Relaxed structures: Pa-3 PtP2(110) on Pnma MoO3(100)

2 cells of PtP2(110) on 6 of MoO3(100), with [1-10] along [001]; the film is strained by −3.2% and −3.4% in the plane and +2.4% along its normal. The learned potential PET-MAD placed the film on the substrate, for up to three pairs of terminations. DFT then relaxed up to 6 Å on each side of the interface, with the rest of the substrate held and the rest of the film rigid, and the same atoms of each slab alone.

The interface (36 Mo, 108 O, 88 P and 44 Pt atoms), relaxed in r2SCAN+rVV10:
276
Lattice="0 7.8029 0 -11.0606 0 0 0 0 57.6" pbc="T T F"
O -10.141 0.112 7.053
O -6.455 0.112 7.053
O -2.768 0.112 7.053
O -10.141 4.014 7.053
O -6.455 4.014 7.053
O -2.768 4.014 7.053
Mo -10.141 0.282 8.709
Mo -6.454 0.282 8.709
Mo -2.768 0.282 8.709
Mo -10.141 4.184 8.709
Mo -6.454 4.184 8.709
Mo -2.768 4.184 8.709
O -10.143 2.015 8.925
O -6.456 2.015 8.925
O -2.769 2.015 8.925
O -10.143 5.917 8.925
O -6.456 5.917 8.925
O -2.769 5.917 8.925
O -8.299 3.886 9.25
O -4.612 3.886 9.25
O -0.925 3.886 9.25
O -8.299 7.787 9.25
O -4.612 7.787 9.25
O -0.925 7.787 9.25
O -10.143 0.001 11.087
O -6.456 0.001 11.087
O -2.77 0.001 11.087
O -10.143 3.903 11.087
O -6.456 3.903 11.087
O -2.77 3.903 11.087
O -8.3 1.88 11.387
O -4.614 1.88 11.387
O -0.927 1.88 11.387
O -8.3 5.781 11.387
O -4.614 5.781 11.387
O -0.927 5.781 11.387
Mo -8.297 3.609 11.614
Mo -4.61 3.609 11.614
Mo -0.923 3.609 11.614
Mo -8.297 7.51 11.614
Mo -4.61 7.51 11.614
Mo -0.923 7.51 11.614
O -8.296 3.767 13.279
O -4.609 3.767 13.279
O -0.922 3.767 13.279
O -8.296 7.669 13.279
O -4.609 7.669 13.279
O -0.922 7.669 13.279
O -10.139 1.817 13.874
O -6.452 1.817 13.874
O -2.765 1.817 13.874
O -10.139 5.718 13.874
O -6.452 5.718 13.874
O -2.765 5.718 13.874
Mo -10.139 1.651 15.54
Mo -6.452 1.651 15.54
Mo -2.765 1.651 15.54
Mo -10.139 5.553 15.54
Mo -6.452 5.553 15.54
Mo -2.765 5.553 15.54
O -10.139 3.819 15.763
O -6.452 3.819 15.763
O -2.765 3.819 15.763
O -10.139 7.721 15.763
O -6.452 7.721 15.763
O -2.765 7.721 15.763
O -8.296 1.95 16.071
O -4.609 1.95 16.071
O -0.922 1.95 16.071
O -8.296 5.852 16.071
O -4.609 5.852 16.071
O -0.922 5.852 16.071
O -10.139 1.951 17.891
O -6.452 1.951 17.891
O -2.765 1.951 17.891
O -10.139 5.853 17.891
O -6.452 5.853 17.891
O -2.765 5.853 17.891
O -8.296 0.082 18.199
O -4.609 0.082 18.199
O -0.922 0.082 18.199
O -8.296 3.984 18.199
O -4.609 3.984 18.199
O -0.922 3.984 18.199
Mo -8.296 2.25 18.422
Mo -4.609 2.25 18.422
Mo -0.922 2.25 18.422
Mo -8.296 6.152 18.422
Mo -4.609 6.152 18.422
Mo -0.922 6.152 18.422
O -8.296 2.085 20.088
O -4.609 2.085 20.088
O -0.922 2.085 20.088
O -8.296 5.986 20.088
O -4.609 5.986 20.088
O -0.922 5.986 20.088
O -10.139 0.134 20.682
O -6.452 0.134 20.682
O -2.765 0.134 20.682
O -10.139 4.035 20.682
O -6.452 4.035 20.682
O -2.765 4.035 20.682
Mo -10.178 0.296 22.347
Mo -6.399 0.294 22.346
Mo -2.764 0.296 22.342
Mo -10.174 4.209 22.342
Mo -6.433 4.218 22.341
Mo -2.767 4.191 22.345
O -10.13 2.043 22.538
O -6.447 2.039 22.538
O -10.234 5.958 22.537
O -6.372 5.963 22.533
O -2.78 2.042 22.572
O -2.754 5.939 22.581
O -8.306 4.049 22.827
O -8.284 7.756 22.935
O -4.563 0.042 22.963
O -0.961 0.082 22.969
O -4.573 3.933 22.969
O -0.968 3.91 22.979
O -6.5 3.927 24.546
O -10.127 0.03 24.574
O -6.438 0.013 24.607
O -10.112 3.927 24.612
O -8.296 1.881 24.738
O -2.786 3.848 24.985
O -0.918 5.829 25.034
Mo -8.285 7.574 25.016
O -2.759 7.786 25.035
O -4.665 1.915 25.105
Mo -8.303 3.589 25.06
O -4.629 5.808 25.119
O -0.855 1.953 25.223
Mo -4.678 3.698 25.25
Mo -0.908 3.752 25.28
O -8.298 5.877 25.301
Mo -4.637 7.591 25.32
Mo -0.847 7.606 25.297
O -8.221 3.558 26.746
O -8.318 0.417 26.877
O -5.151 3.811 26.898
O -0.34 7.609 26.945
O -0.626 4.012 26.96
O -5.004 7.698 27.002
P -2.5 1.074 28.159
P -7.883 0.903 28.294
P -9.104 4.862 28.877
P -3.508 4.892 28.889
Pt -5.758 0.344 29.097
Pt -0.37 0.41 29.093
P -7.855 3.056 29.11
Pt -5.64 3.894 29.093
Pt -0.177 3.866 29.108
P -2.364 3.047 29.201
P -9.209 0.179 29.863
P -3.579 0.231 29.894
P -6.332 5.979 29.993
P -0.821 6.011 30.003
Pt -8.496 5.958 30.992
Pt -2.948 5.979 31.016
P -6.323 1.213 31.133
P -10.642 2.995 31.099
P -5.131 2.984 31.106
P -0.808 1.249 31.158
Pt -8.49 2.074 31.16
Pt -2.978 2.111 31.236
P -10.678 6.01 31.878
P -5.144 6.004 31.88
P -7.894 4.066 32.24
P -2.359 4.093 32.27
Pt -5.735 4.073 33.136
Pt -0.197 4.078 33.141
P -7.907 7.033 33.125
P -2.374 7.04 33.137
Pt -5.731 0.129 33.151
Pt -0.197 0.137 33.151
P -9.089 1.012 33.18
P -3.568 1.011 33.21
P -9.094 4.057 34.047
P -3.564 4.057 34.047
P -6.33 2.106 34.322
P -0.8 2.106 34.322
Pt -8.496 2.105 35.219
Pt -2.966 2.105 35.219
P -6.321 5.117 35.221
P -0.791 5.117 35.221
Pt -8.495 6.008 35.218
Pt -2.964 6.008 35.218
P -10.669 6.898 35.217
P -5.139 6.898 35.217
P -10.662 2.104 36.113
P -5.131 2.104 36.113
P -7.896 0.154 36.391
P -2.366 0.154 36.391
Pt -5.731 0.156 37.286
Pt -0.2 0.156 37.286
P -7.905 3.168 37.288
P -2.375 3.168 37.288
Pt -5.731 4.055 37.285
Pt -0.201 4.055 37.285
P -9.088 4.947 37.284
P -3.558 4.947 37.284
P -9.094 0.155 38.183
P -3.564 0.155 38.183
P -6.33 6.008 38.457
P -0.8 6.008 38.457
P -6.321 1.216 39.356
P -0.791 1.216 39.356
Pt -8.495 2.107 39.354
Pt -2.964 2.107 39.354
P -10.669 2.996 39.352
P -5.139 2.996 39.352
Pt -8.496 6.006 39.355
Pt -2.966 6.006 39.355
P -10.662 6.006 40.249
P -5.131 6.006 40.249
P -7.896 4.055 40.527
P -2.366 4.055 40.527
Pt -5.731 0.153 41.42
Pt -0.201 0.153 41.42
P -9.088 1.046 41.42
P -3.558 1.046 41.42
Pt -5.731 4.058 41.422
Pt -0.2 4.058 41.422
P -7.905 7.069 41.424
P -2.375 7.069 41.424
P -9.094 4.057 42.319
P -3.564 4.057 42.319
P -6.33 2.106 42.593
P -0.8 2.106 42.593
Pt -8.496 2.105 43.491
Pt -2.966 2.105 43.491
P -6.321 5.117 43.492
P -0.791 5.117 43.492
Pt -8.495 6.008 43.49
Pt -2.964 6.008 43.49
P -10.669 6.898 43.488
P -5.139 6.898 43.488
P -10.662 2.104 44.385
P -5.131 2.104 44.385
P -7.896 0.154 44.663
P -2.366 0.154 44.663
P -7.893 3.21 45.513
P -2.362 3.21 45.513
Pt -5.729 4.083 45.542
Pt -0.199 4.083 45.542
Pt -5.73 0.137 45.564
Pt -0.2 0.137 45.564
P -9.082 4.982 45.582
P -3.552 4.982 45.582
P -9.093 0.123 46.458
P -3.563 0.123 46.458
P -6.329 6.003 46.835
P -0.799 6.003 46.835
Pt -8.483 2.123 47.491
Pt -2.953 2.123 47.491
P -10.64 2.974 47.515
P -5.11 2.974 47.515
P -6.347 1.242 47.58
P -0.816 1.242 47.58
Pt -8.511 6.024 47.735
Pt -2.981 6.024 47.735
P -10.663 5.971 48.708
P -5.133 5.971 48.708
P -7.864 3.984 48.896
P -2.334 3.984 48.896
Pt -5.77 0.267 49.545
Pt -0.239 0.267 49.545
P -9.159 1.194 49.574
P -3.629 1.194 49.574
Pt -5.627 3.844 49.562
Pt -0.096 3.844 49.562
P -7.896 7.207 49.835
P -2.366 7.207 49.835
P -9.097 3.207 50.601
P -3.567 3.207 50.601

The strained slab of Pa-3 PtP2(110) alone (88 P and 44 Pt atoms), relaxed in r2SCAN+rVV10:
132
Lattice="0 7.8029 0 -11.0606 0 0 0 0 35.84" pbc="T T F"
P -8.01 1.013 6.64
P -2.48 1.013 6.64
P -9.164 4.836 7.433
P -3.634 4.837 7.433
Pt -5.871 0.404 7.736
Pt -0.34 0.404 7.736
P -7.892 3.046 7.677
P -2.361 3.046 7.677
Pt -5.745 3.97 7.751
Pt -0.215 3.97 7.751
P -9.149 0.256 8.395
P -3.619 0.256 8.395
P -6.377 6.064 8.558
P -0.847 6.064 8.558
Pt -8.512 6.007 9.545
Pt -2.981 6.008 9.545
P -10.643 3 9.681
P -5.112 3 9.681
P -6.345 1.276 9.76
P -0.814 1.276 9.76
Pt -8.507 2.119 9.76
Pt -2.977 2.119 9.76
P -10.692 6.036 10.434
P -5.161 6.036 10.434
P -7.912 4.116 10.815
P -2.381 4.116 10.815
Pt -5.74 0.156 11.723
Pt -0.21 0.156 11.723
Pt -5.747 4.106 11.707
Pt -0.217 4.106 11.707
P -7.921 7.055 11.688
P -2.391 7.055 11.688
P -9.102 1.035 11.76
P -3.572 1.035 11.76
P -9.109 4.082 12.615
P -3.579 4.082 12.615
P -6.345 2.131 12.889
P -0.814 2.131 12.889
Pt -8.511 2.13 13.787
Pt -2.98 2.13 13.787
P -6.336 5.142 13.789
P -0.806 5.142 13.789
Pt -8.509 6.034 13.786
Pt -2.979 6.034 13.786
P -10.684 6.923 13.784
P -5.154 6.923 13.784
P -10.677 2.129 14.681
P -5.146 2.129 14.681
P -7.911 0.179 14.959
P -2.38 0.179 14.959
Pt -5.745 0.181 15.854
Pt -0.215 0.181 15.854
P -7.92 3.193 15.856
P -2.39 3.193 15.856
Pt -5.746 4.08 15.853
Pt -0.215 4.08 15.853
P -9.103 4.972 15.852
P -3.573 4.972 15.852
P -9.109 0.18 16.751
P -3.579 0.18 16.751
P -6.345 6.033 17.025
P -0.814 6.033 17.025
P -6.336 1.241 17.924
P -0.806 1.241 17.924
Pt -8.509 2.132 17.922
Pt -2.979 2.132 17.922
P -10.684 3.021 17.92
P -5.154 3.021 17.92
Pt -8.511 6.031 17.923
Pt -2.98 6.031 17.923
P -10.677 6.031 18.817
P -5.146 6.031 18.817
P -7.911 4.08 19.095
P -2.38 4.08 19.095
Pt -5.746 0.179 19.988
Pt -0.215 0.179 19.988
P -9.103 1.071 19.988
P -3.573 1.071 19.988
Pt -5.745 4.083 19.99
Pt -0.215 4.083 19.99
P -7.92 7.094 19.991
P -2.39 7.094 19.991
P -9.109 4.082 20.887
P -3.579 4.082 20.887
P -6.345 2.131 21.161
P -0.814 2.131 21.161
Pt -8.511 2.13 22.058
Pt -2.98 2.13 22.058
P -6.336 5.142 22.06
P -0.806 5.142 22.06
Pt -8.509 6.034 22.058
Pt -2.979 6.034 22.058
P -10.684 6.923 22.056
P -5.154 6.923 22.056
P -10.677 2.129 22.953
P -5.146 2.129 22.953
P -7.911 0.179 23.231
P -2.38 0.179 23.231
Pt -5.745 0.162 24.132
Pt -0.214 0.162 24.132
P -7.907 3.235 24.081
P -2.377 3.235 24.081
Pt -5.744 4.108 24.11
Pt -0.213 4.108 24.11
P -9.097 5.007 24.15
P -3.567 5.007 24.15
P -9.108 0.148 25.026
P -3.578 0.148 25.026
P -6.344 6.028 25.402
P -0.813 6.028 25.402
P -6.361 1.268 26.148
P -0.831 1.268 26.148
Pt -8.498 2.148 26.059
Pt -2.968 2.148 26.059
P -10.655 2.999 26.083
P -5.125 2.999 26.083
Pt -8.526 6.049 26.302
Pt -2.996 6.049 26.302
P -10.678 5.996 27.276
P -5.147 5.996 27.276
P -7.879 4.009 27.464
P -2.349 4.009 27.464
Pt -5.784 0.292 28.113
Pt -0.254 0.292 28.113
P -9.174 1.219 28.142
P -3.644 1.219 28.142
Pt -5.641 3.869 28.13
Pt -0.111 3.869 28.13
P -7.911 7.232 28.403
P -2.381 7.232 28.403
P -9.112 3.232 29.169
P -3.582 3.232 29.169
